Relaxed point defects in La2GaAlO6 (R-3)

Each is one defect in a periodic cell, named by the atoms that it adds and removes. Nearby atoms may have rearranged, and its site needn't be the most stable one. Unless it was free, the lattice is the bulk crystal's, which may come from another functional.

One O vacancy (Al8Ga8La16O47, charge +2), loosely relaxed in r2SCAN:
79
Lattice="-5.4492 3.1461 8.8224 -5.4492 -3.1461 -8.8224 0 -6.2922 8.8224" pbc="T T T"
La -5.378 -3.264 -5.514
Ga -2.724 -1.574 -4.406
O -6.825 -2.519 -3.454
O -5.191 -4.686 -3.292
O -4.198 -2.158 -3.261
Al -5.432 -3.134 -2.223
La -5.436 -6.27 -1.162
O -6.685 -4.137 -1.161
O -3.994 -3.701 -1.12
La -8.199 -1.577 -1.053
O -5.727 -1.622 -1.116
La -2.701 -1.605 -1.1
Ga -0.013 0 0.015
O -4.23 -5.258 1.098
O -7.914 -3.115 1.104
La -5.44 -3.088 1.064
O -2.47 -3.106 1.102
O -9.617 -1.009 1.111
O -4.189 -0.998 1.128
O -6.958 -0.587 1.124
O -1.514 -0.608 1.113
O -6.948 -5.816 1.247
O -5.314 -7.86 1.289
Al -5.334 -6.187 2.109
Al -8.163 -1.579 2.2
Al -2.717 -1.575 2.195
O -4.095 -6.875 3.327
La -8.205 -4.66 3.309
La -2.689 -4.701 3.313
O -3.951 -2.579 3.268
O -9.419 -2.514 3.278
O -6.715 -2.168 3.272
O -1.282 -2.153 3.296
O -8.394 -0.038 3.293
La -5.474 -0.02 3.31
O -2.922 0.03 3.267
O -5.771 -4.896 3.368
Ga -5.457 -3.162 4.415
Ga -2.855 1.531 4.506
O -7.846 -6.268 5.439
O -2.481 -6.227 5.502
O -9.63 -4.176 5.539
O -4.171 -4.128 5.545
O -1.505 -3.716 5.545
La -8.158 -1.562 5.537
La -2.733 -1.593 5.517
O -5.19 -1.514 5.497
O -6.911 0.564 5.548
La -5.379 -6.268 5.591
O -6.962 -3.698 5.552
O -4.271 1.007 5.57
Al -8.16 -4.713 6.611
Al -2.715 -4.707 6.616
Al -5.454 -0.005 6.622
O -9.377 -5.7 7.719
O -3.929 -5.72 7.693
O -6.713 -5.28 7.689
O -1.24 -5.269 7.69
O -8.435 -3.186 7.72
O -2.963 -3.194 7.731
La -5.45 -3.132 7.72
O -6.656 -1.003 7.693
O -3.987 -0.562 7.689
O -5.701 1.527 7.724
Ga -5.462 -6.289 8.819
Ga -8.162 -1.57 8.815
Ga -2.732 -1.587 8.834
La -2.777 -4.77 9.847
La -8.157 -4.736 9.914
O -5.222 -4.674 9.924
O -4.265 -2.137 9.934
La -5.462 -0.001 9.892
O -6.934 -2.591 9.971
Al -5.439 -3.148 11.021
O -6.641 -4.145 12.121
O -3.862 -3.712 12.057
O -5.677 -1.637 12.145
Ga -5.446 -0.013 13.236
La -5.494 -3.132 14.363

One O vacancy (Al8Ga8La16O47), loosely relaxed in r2SCAN:
79
Lattice="-5.4492 3.1461 8.8224 -5.4492 -3.1461 -8.8224 0 -6.2922 8.8224" pbc="T T T"
La -5.436 -3.173 -5.505
O -5.158 -4.683 -3.287
O -6.872 -2.618 -3.266
O -4.21 -2.134 -3.241
Al -5.427 -3.151 -2.188
La -8.196 -1.574 -1.171
La -5.447 -6.297 -1.147
O -6.636 -4.179 -1.1
O -3.979 -3.674 -1.098
O -5.739 -1.614 -1.099
La -2.699 -1.582 -1.108
Ga -8.172 -4.725 0.008
Ga -5.462 0 0.004
Ga -0.008 -0.001 0.01
O -4.242 -5.286 1.129
O -7.908 -3.112 1.116
La -5.459 -3.115 1.087
O -2.437 -3.118 1.104
O -9.648 -1.015 1.14
O -4.19 -1.028 1.113
O -6.978 -0.556 1.134
O -1.527 -0.598 1.106
O -5.271 -7.849 1.225
O -6.942 -5.782 1.191
Al -5.412 -6.235 2.17
Al -8.169 -1.575 2.202
Al -2.726 -1.602 2.192
O -3.942 -2.642 3.246
O -4.09 -6.857 3.342
O -5.773 -4.816 3.332
La -8.203 -4.724 3.307
La -2.709 -4.728 3.329
O -9.381 -2.576 3.289
O -6.698 -2.112 3.283
O -1.253 -2.128 3.286
O -3.002 -0.11 3.301
O -8.458 -0.041 3.312
La -5.412 0.038 3.329
Ga -7.948 -7.788 4.229
Ga -2.734 -7.86 4.418
Ga -5.454 -3.157 4.405
Ga -0.005 -3.149 4.416
La -5.447 -6.279 5.544
O -2.429 -6.237 5.503
O -9.651 -4.187 5.532
O -4.19 -4.177 5.533
O -6.971 -3.702 5.544
La -8.156 -1.567 5.512
O -5.18 -1.536 5.505
La -2.735 -1.516 5.493
O -6.882 0.563 5.511
O -4.199 0.978 5.528
O -7.943 -6.244 5.582
O -1.525 -3.682 5.551
Al -8.177 -4.692 6.63
Al -2.714 -4.715 6.609
Al -5.427 0 6.603
O -3.933 -5.745 7.676
O -1.262 -5.261 7.716
O -6.709 -5.247 7.708
O -8.456 -3.16 7.697
O -2.988 -3.208 7.741
La -5.444 -3.129 7.715
O -6.65 -0.992 7.677
O -3.975 -0.564 7.691
O -5.68 1.542 7.694
O -9.385 -5.669 7.758
Ga -8.169 -1.567 8.815
La -8.173 -4.738 9.916
O -5.178 -4.679 9.922
La -2.738 -4.746 9.892
O -6.923 -2.608 9.919
O -4.256 -2.131 9.946
La -5.441 0.012 9.913
Al -5.472 -3.143 11.005
O -6.72 -4.14 12.061
O -4.066 -3.697 12.124
O -5.727 -1.612 12.116
La -5.39 -3.203 14.312

One O vacancy (Al8Ga8La16O47, charge -2), relaxed in r2SCAN:
79
Lattice="-5.4492 3.1461 8.8224 -5.4492 -3.1461 -8.8224 0 -6.2922 8.8224" pbc="T T T"
La -5.425 -3.186 -5.483
O -6.757 -2.657 -3.424
O -4.084 -2.399 -3.271
O -5.215 -4.819 -3.103
Al -5.432 -3.153 -2.186
O -5.667 -1.48 -1.289
La -5.463 -6.291 -1.109
O -6.76 -3.938 -1.08
La -8.179 -1.575 -1.148
La -2.708 -1.58 -1.109
O -4.105 -3.653 -0.927
Ga -5.458 -0.003 0.007
Ga -0.005 0.002 0.011
O -4.066 -1.073 0.938
O -6.835 -5.817 1.043
O -9.513 -1.038 0.959
O -4.114 -5.532 1.116
La -5.466 -3.128 1.105
O -6.843 -0.808 1.113
O -1.388 -0.842 1.096
O -2.499 -3.262 1.308
O -7.972 -3.242 1.298
O -5.318 -7.96 1.365
Al -5.404 -6.265 2.17
Al -8.167 -1.569 2.2
Al -2.723 -1.596 2.195
O -2.955 0.044 3.088
O -8.389 0.095 3.121
O -5.725 -4.696 3.151
La -8.216 -4.7 3.307
La -2.71 -4.719 3.331
O -4.07 -2.383 3.276
O -9.509 -2.334 3.298
La -5.401 0.022 3.339
O -6.826 -2.1 3.445
O -4.211 -6.844 3.494
O -1.388 -2.096 3.467
Ga -7.963 -7.741 4.242
Ga -2.734 -7.861 4.415
Ga -5.458 -3.151 4.412
Ga -0.008 -3.149 4.418
O -9.527 -4.199 5.371
O -4.074 -4.195 5.371
O -6.77 0.545 5.359
O -1.389 -3.957 5.529
O -6.843 -3.925 5.542
La -8.154 -1.566 5.511
La -2.733 -1.515 5.5
O -4.078 0.784 5.504
La -5.455 -6.258 5.565
O -2.522 -6.379 5.699
O -5.231 -1.646 5.687
O -7.977 -6.347 5.75
Al -8.179 -4.693 6.629
Al -2.719 -4.714 6.613
Al -5.426 0.016 6.598
O -2.924 -3.053 7.531
O -8.407 -3.032 7.519
O -5.63 1.673 7.518
O -9.515 -5.45 7.748
O -4.063 -5.477 7.709
La -5.441 -3.13 7.711
O -6.774 -0.752 7.697
O -4.094 -0.521 7.845
O -6.828 -5.214 7.878
O -1.388 -5.244 7.873
Ga -8.17 -1.569 8.819
Ga -2.728 -1.579 8.829
O -6.799 -2.638 9.754
La -2.747 -4.756 9.906
La -8.169 -4.73 9.915
O -4.14 -2.373 9.914
La -5.448 0.009 9.907
O -5.248 -4.82 10.123
Al -5.471 -3.138 11.012
O -5.678 -1.464 11.919
O -6.839 -3.887 12.095
O -4.165 -3.646 12.261
La -5.417 -3.173 14.313

One O vacancy (Al8Ga8La16O47, charge -1, atomic moments summing to 0.6 μB), loosely relaxed in r2SCAN:
79
Lattice="-5.4492 3.1461 8.8224 -5.4492 -3.1461 -8.8224 0 -6.2922 8.8224" pbc="T T T"
Ga -5.454 -3.143 -8.812
La -5.42 -3.181 -5.48
O -6.759 -2.659 -3.42
O -4.079 -2.399 -3.265
O -5.216 -4.821 -3.098
Al -5.429 -3.153 -2.184
O -5.672 -1.48 -1.29
La -5.467 -6.297 -1.111
O -6.756 -3.941 -1.076
La -8.187 -1.572 -1.149
La -2.706 -1.578 -1.112
O -4.106 -3.651 -0.921
Ga -5.457 -0.004 0.006
O -4.063 -1.074 0.935
O -6.833 -5.817 1.041
O -9.513 -1.039 0.956
O -4.112 -5.532 1.117
La -5.464 -3.124 1.115
O -6.842 -0.81 1.112
O -1.386 -0.844 1.097
O -2.49 -3.263 1.307
O -7.97 -3.242 1.298
O -5.321 -7.961 1.368
Al -5.403 -6.264 2.171
Al -8.169 -1.568 2.2
Al -2.723 -1.599 2.194
O -2.957 0.042 3.087
O -8.389 0.097 3.119
O -5.731 -4.698 3.153
La -8.215 -4.702 3.305
La -2.714 -4.714 3.332
O -4.07 -2.39 3.271
O -9.512 -2.336 3.295
La -5.403 0.014 3.336
O -6.829 -2.099 3.448
O -4.211 -6.843 3.494
O -1.389 -2.095 3.47
Ga -7.968 -7.745 4.247
Ga -2.736 -7.861 4.415
Ga -5.458 -3.151 4.411
Ga -0.008 -3.148 4.418
O -9.525 -4.198 5.368
O -4.075 -4.197 5.37
O -6.764 0.547 5.353
O -1.39 -3.957 5.528
O -6.842 -3.919 5.55
La -8.158 -1.56 5.504
La -2.734 -1.518 5.503
O -4.078 0.783 5.503
La -5.454 -6.262 5.555
O -2.518 -6.379 5.698
O -7.976 -6.344 5.747
O -5.228 -1.647 5.686
Al -8.18 -4.691 6.63
Al -2.719 -4.715 6.614
Al -5.425 0.016 6.598
O -2.923 -3.051 7.528
O -8.408 -3.028 7.517
O -5.632 1.674 7.517
O -4.066 -5.48 7.705
La -5.431 -3.129 7.714
O -6.776 -0.753 7.691
O -9.514 -5.442 7.754
O -4.091 -0.518 7.845
O -6.828 -5.213 7.878
O -1.39 -5.243 7.877
Ga -8.169 -1.569 8.819
Ga -2.729 -1.58 8.83
O -6.798 -2.64 9.748
La -2.75 -4.75 9.903
La -8.168 -4.735 9.919
O -4.14 -2.372 9.917
La -5.442 0.007 9.902
O -5.249 -4.822 10.125
Al -5.473 -3.138 11.009
O -5.679 -1.465 11.919
O -6.843 -3.881 12.093
O -4.172 -3.65 12.263
La -5.414 -3.172 14.324

One O vacancy (Al8Ga8La16O47, charge +1, atomic moments summing to 0.5 μB), loosely relaxed in r2SCAN:
79
Lattice="-5.4492 3.1461 8.8224 -5.4492 -3.1461 -8.8224 0 -6.2922 8.8224" pbc="T T T"
La -5.426 -3.179 -5.508
O -5.161 -4.685 -3.29
O -6.859 -2.594 -3.348
O -4.203 -2.143 -3.243
Al -5.433 -3.145 -2.204
La -5.448 -6.289 -1.155
O -6.662 -4.168 -1.136
O -3.994 -3.687 -1.099
La -8.192 -1.574 -1.096
O -5.745 -1.62 -1.104
La -2.705 -1.593 -1.102
Ga -0.008 0.003 0.009
O -4.226 -5.276 1.124
O -7.907 -3.104 1.099
La -5.451 -3.106 1.076
O -2.447 -3.11 1.108
O -9.633 -1.014 1.12
O -4.19 -1.021 1.117
O -6.965 -0.564 1.138
O -1.518 -0.595 1.113
O -5.268 -7.845 1.226
O -6.939 -5.789 1.21
Al -5.377 -6.215 2.142
Al -8.173 -1.576 2.202
Al -2.722 -1.585 2.196
O -4.089 -6.865 3.333
O -5.765 -4.845 3.346
La -8.203 -4.691 3.306
La -2.704 -4.714 3.324
O -9.399 -2.562 3.274
O -3.945 -2.609 3.256
O -6.709 -2.136 3.279
O -1.266 -2.125 3.296
O -8.44 -0.047 3.311
La -5.455 0.01 3.305
O -2.985 -0.042 3.286
Ga -2.733 -7.863 4.413
Ga -5.454 -3.158 4.407
Ga -2.734 1.564 4.414
O -7.887 -6.258 5.517
O -2.45 -6.23 5.496
O -9.638 -4.186 5.53
O -4.181 -4.153 5.539
O -6.963 -3.705 5.547
La -8.156 -1.566 5.521
La -2.727 -1.57 5.507
O -5.18 -1.521 5.496
O -6.883 0.571 5.514
O -4.211 0.997 5.547
La -5.414 -6.284 5.559
O -1.511 -3.7 5.552
Al -8.168 -4.706 6.618
Al -2.717 -4.714 6.614
Al -5.437 0 6.607
O -9.377 -5.687 7.733
O -3.931 -5.739 7.68
O -6.709 -5.258 7.703
O -1.25 -5.271 7.694
O -8.448 -3.173 7.705
O -2.982 -3.205 7.74
La -5.446 -3.128 7.72
O -6.659 -0.992 7.673
O -3.984 -0.564 7.69
O -5.687 1.538 7.7
Ga -5.457 -6.291 8.821
Ga -8.164 -1.566 8.813
Ga -2.724 -1.582 8.831
La -2.746 -4.757 9.878
La -8.165 -4.738 9.917
O -5.184 -4.675 9.921
O -6.916 -2.602 9.93
La -5.451 0.006 9.907
O -4.249 -2.131 9.951
Al -5.454 -3.145 11.013
O -6.692 -4.142 12.076
O -3.98 -3.698 12.106
O -5.718 -1.623 12.129
Ga -5.449 -0.002 13.234
La -5.446 -3.158 14.332
